Relaxed structures: Sb2OSSe

In Sb2OSSe, a fraction x of the Se atoms was replaced by Te. Every composition used one cell of 10 atoms with 2 of these sites, and the atoms and the lattice relaxed.

Sb2OSSe (C2/m), relaxed in BEEF-vdW (VASP):
{"group": "C2/m", "cell": {"a": 11.666, "b": 4.157, "c": 10.564, "beta": 101.81}, "sites": [["O", "4i", 0.2413, 0.5, 0.9324], ["S", "4i", 0.1641, 0.5, 0.5882], ["Sb", "4i", 0.123, 0, 0.3918], ["Sb", "4i", 0.2032, 0, 0.8708], ["Se", "4i", 0.0892, 0.5, 0.1999]]}

Sb2OSSe (C2/m), relaxed in HSE06+D3(BJ) (our DFT code):
{"group": "C2/m", "cell": {"a": 10.866, "b": 4.007, "c": 10.062, "beta": 104.92}, "sites": [["O", "4i", 0.2482, 0, 0.0693], ["S", "4i", 0.1653, 0.5, 0.5886], ["Sb", "4i", 0.1066, 0, 0.3871], ["Sb", "4i", 0.2025, 0, 0.8622], ["Se", "4i", 0.0732, 0.5, 0.1885]]}

Sb4O2S2TeSe (Cm), relaxed in rVV10 (our DFT code):
{"group": "Cm", "cell": {"a": 11.631, "b": 4.182, "c": 10.548, "beta": 104.0}, "sites": [["O", "2a", 0.2528, 0.5, 0.9288], ["O", "2a", 0.2529, 0, 0.0648], ["S", "2a", 0.1695, 0.5, 0.5976], ["S", "2a", 0.3306, 0, 0.4123], ["Sb", "2a", 0.1147, 0, 0.3994], ["Sb", "2a", 0.2109, 0, 0.8633], ["Sb", "2a", 0.2948, 0.5, 0.1298], ["Sb", "2a", 0.3851, 0.5, 0.6125], ["Se", "2a", 0.4272, 0, 0.8081], ["Te", "2a", 0.0614, 0.5, 0.1834]]}

Sb4O2S2TeSe (Cm), relaxed in BEEF-vdW (VASP):
{"group": "Cm", "cell": {"a": 12.056, "b": 4.194, "c": 10.656, "beta": 101.14}, "sites": [["O", "2a", 0.2468, 0.5, 0.9301], ["O", "2a", 0.2632, 0, 0.0637], ["S", "2a", 0.1699, 0.5, 0.5981], ["S", "2a", 0.3276, 0, 0.4122], ["Sb", "2a", 0.1232, 0, 0.4053], ["Sb", "2a", 0.2115, 0, 0.869], ["Sb", "2a", 0.2963, 0.5, 0.1242], ["Sb", "2a", 0.3735, 0.5, 0.6059], ["Se", "2a", 0.4119, 0, 0.7961], ["Te", "2a", 0.0761, 0.5, 0.1954]]}

Sb4O2S2TeSe (Cm), relaxed in r2SCAN+D3(BJ)-ATM (our DFT code):
{"group": "Cm", "cell": {"a": 11.585, "b": 4.107, "c": 10.415, "beta": 103.52}, "sites": [["O", "2a", 0.2498, 0.5, 0.9294], ["O", "2a", 0.2594, 0, 0.0649], ["S", "2a", 0.1697, 0.5, 0.5952], ["S", "2a", 0.3282, 0, 0.415], ["Sb", "2a", 0.1154, 0, 0.4008], ["Sb", "2a", 0.2092, 0, 0.8656], ["Sb", "2a", 0.2983, 0.5, 0.1283], ["Sb", "2a", 0.382, 0.5, 0.6105], ["Se", "2a", 0.4176, 0, 0.8041], ["Te", "2a", 0.0704, 0.5, 0.1862]]}

Sb4O2S2TeSe (Cm), relaxed in HSE06+D3(BJ) (our DFT code):
{"group": "Cm", "cell": {"a": 11.147, "b": 4.034, "c": 10.165, "beta": 105.36}, "sites": [["O", "2a", 0.25, 0, 0.0659], ["O", "2a", 0.2568, 0.5, 0.9296], ["S", "2a", 0.1707, 0.5, 0.5955], ["S", "2a", 0.3279, 0, 0.4134], ["Sb", "2a", 0.1068, 0, 0.3984], ["Sb", "2a", 0.2091, 0, 0.8608], ["Sb", "2a", 0.2981, 0.5, 0.1345], ["Sb", "2a", 0.3916, 0.5, 0.6122], ["Se", "2a", 0.4288, 0, 0.8098], ["Te", "2a", 0.0602, 0.5, 0.1797]]}

Sb2OSTe (C2/m), relaxed in rVV10 (our DFT code):
{"group": "C2/m", "cell": {"a": 11.876, "b": 4.215, "c": 10.598, "beta": 102.84}, "sites": [["O", "4i", 0.249, 0, 0.0673], ["S", "4i", 0.1761, 0.5, 0.599], ["Sb", "4i", 0.1158, 0, 0.403], ["Sb", "4i", 0.2124, 0, 0.8683], ["Te", "4i", 0.0575, 0.5, 0.1893]]}

Sb2OSTe (C2/m), relaxed in BEEF-vdW (VASP):
{"group": "C2/m", "cell": {"a": 12.274, "b": 4.225, "c": 10.719, "beta": 100.96}, "sites": [["O", "4i", 0.2435, 0.5, 0.9336], ["S", "4i", 0.1772, 0.5, 0.5976], ["Sb", "4i", 0.1244, 0, 0.4066], ["Sb", "4i", 0.2122, 0, 0.873], ["Te", "4i", 0.0708, 0.5, 0.1981]]}

Sb2OSTe (C2/m), relaxed in r2SCAN+D3(BJ)-ATM (our DFT code):
{"group": "C2/m", "cell": {"a": 11.811, "b": 4.138, "c": 10.506, "beta": 102.91}, "sites": [["O", "4i", 0.2465, 0.5, 0.9332], ["S", "4i", 0.1767, 0.5, 0.595], ["Sb", "4i", 0.1173, 0, 0.4035], ["Sb", "4i", 0.2099, 0, 0.8702], ["Te", "4i", 0.0662, 0.5, 0.1911]]}

Sb2OSTe (C2/m), relaxed in HSE06+D3(BJ) (our DFT code):
{"group": "C2/m", "cell": {"a": 11.356, "b": 4.061, "c": 10.262, "beta": 104.97}, "sites": [["O", "4i", 0.2451, 0, 0.067], ["S", "4i", 0.177, 0.5, 0.5953], ["Sb", "4i", 0.1087, 0, 0.4012], ["Sb", "4i", 0.209, 0, 0.8648], ["Te", "4i", 0.0566, 0.5, 0.1843]]}
